Relaxed surfaces of Nb3Al (Cmcm)

Miller indices refer to the conventional cell with roughly a = 6.2 Å, b = 9.6 Å, c = 4.7 Å. A slab's termination, or an adsorbate's site, needn't be the most stable one. Unless it was free, the lattice is the bulk crystal's, which may come from another functional.

A (110) slab (6 Al and 18 Nb atoms), relaxed in r2SCAN:
24
Lattice="4.7069 0 0 0 5.7018 0 0 0 29.0038" pbc="T T F"
Al 1.177 0.532 7.546
Nb 1.177 3.421 7.559
Nb 3.53 5.053 8.478
Nb 3.53 2.308 8.635
Nb 1.177 4.44 10.012
Nb 1.177 1.668 10.064
Al 3.53 0.408 11.065
Nb 3.53 3.345 11.244
Nb 1.177 0.012 12.573
Al 1.177 2.934 12.723
Nb 3.53 1.732 13.704
Nb 3.53 4.626 13.808
Nb 1.177 1.076 15.196
Nb 1.177 3.97 15.3
Al 3.53 2.767 16.281
Nb 3.53 5.69 16.431
Nb 1.177 2.357 17.76
Al 1.177 5.293 17.939
Nb 3.53 4.034 18.939
Nb 3.53 1.262 18.992
Nb 1.177 3.394 20.369
Nb 1.177 0.649 20.526
Nb 3.53 2.281 21.445
Al 3.53 5.17 21.458

A (010) slab (6 Al and 18 Nb atoms), relaxed in r2SCAN:
24
Lattice="4.7069 0 0 0 6.1922 0 0 0 27.3487" pbc="T T F"
Al 3.53 0 7.278
Nb 3.53 3.096 7.637
Nb 1.177 1.475 7.958
Nb 1.177 4.717 7.958
Nb 3.53 1.489 9.894
Nb 3.53 4.703 9.894
Nb 1.177 3.096 10.167
Al 1.177 0 10.388
Al 3.53 3.096 12.166
Nb 3.53 0 12.383
Nb 1.177 1.617 12.65
Nb 1.177 4.575 12.65
Nb 3.53 1.617 14.699
Nb 3.53 4.575 14.699
Nb 1.177 0 14.965
Al 1.177 3.096 15.183
Al 3.53 0 16.961
Nb 3.53 3.096 17.182
Nb 1.177 1.489 17.454
Nb 1.177 4.703 17.454
Nb 3.53 1.475 19.39
Nb 3.53 4.717 19.39
Nb 1.177 3.096 19.711
Al 1.177 0 20.071

A (001) slab (6 Al and 18 Nb atoms), relaxed in r2SCAN:
24
Lattice="5.7018 0 0 -2.3394 5.1997 0 0 0 26.5473" pbc="T T F"
Al 2.831 1.856 7.122
Nb -1.31 4.534 7.433
Nb -0.071 1.936 7.578
Nb 1.568 4.471 7.578
Nb 1.715 0.825 9.654
Nb 3.313 3.297 9.654
Nb 4.609 0.706 9.774
Al 0.382 3.44 9.831
Al 2.926 1.795 12.017
Nb -1.273 4.51 12.078
Nb 0.007 1.92 12.16
Nb 1.615 4.406 12.16
Nb 1.748 0.794 14.387
Nb 3.355 3.28 14.387
Nb 4.636 0.689 14.469
Al 0.436 3.405 14.53
Al 2.981 1.759 16.716
Nb -1.247 4.493 16.774
Nb 0.049 1.903 16.894
Nb 1.647 4.374 16.894
Nb 1.795 0.729 18.97
Nb 3.434 3.264 18.97
Nb 4.673 0.665 19.114
Al 0.531 3.344 19.425

A (221) slab (10 Al and 30 Nb atoms), relaxed in r2SCAN:
40
Lattice="5.7018 0 0 2.3394 10.7544 0 0 0 24.1678" pbc="T T F"
Al 5.331 0.648 7.313
Nb 6.36 5.944 7.537
Nb 2.398 0.548 7.648
Nb 3.403 5.956 7.614
Al 5.126 8.442 7.601
Nb 2.299 8.574 7.642
Nb 1.256 3.157 7.664
Nb 4.044 3.132 7.867
Nb 6.276 10.113 9.583
Al 5.289 4.749 9.718
Nb 3.403 10.035 9.741
Nb 5.671 1.959 9.8
Nb 2.338 4.656 9.789
Nb 6.978 7.301 9.84
Nb 4.084 7.263 9.943
Al 2.738 1.871 10.007
Nb 3.978 3.484 11.927
Al 5.266 8.865 11.908
Nb 2.331 8.8 12.023
Nb 4.624 0.702 12.105
Nb 1.078 3.418 12.063
Nb 5.71 6.075 12.145
Nb 1.724 0.636 12.241
Al 2.775 6.009 12.26
Al 2.963 2.249 14.16
Nb 3.957 7.612 14.225
Nb 6.765 7.574 14.328
Nb 5.732 2.161 14.368
Nb 4.638 4.839 14.427
Al 2.752 10.126 14.449
Nb 5.703 10.219 14.379
Nb 1.765 4.762 14.585
Nb 1.658 0.989 16.301
Nb 4.446 0.963 16.504
Nb 3.304 3.573 16.52
Nb 5.743 6.301 16.525
Al 2.915 6.432 16.567
Nb 4.638 8.918 16.554
Nb 7.383 8.93 16.631
Al 6.072 3.472 16.855
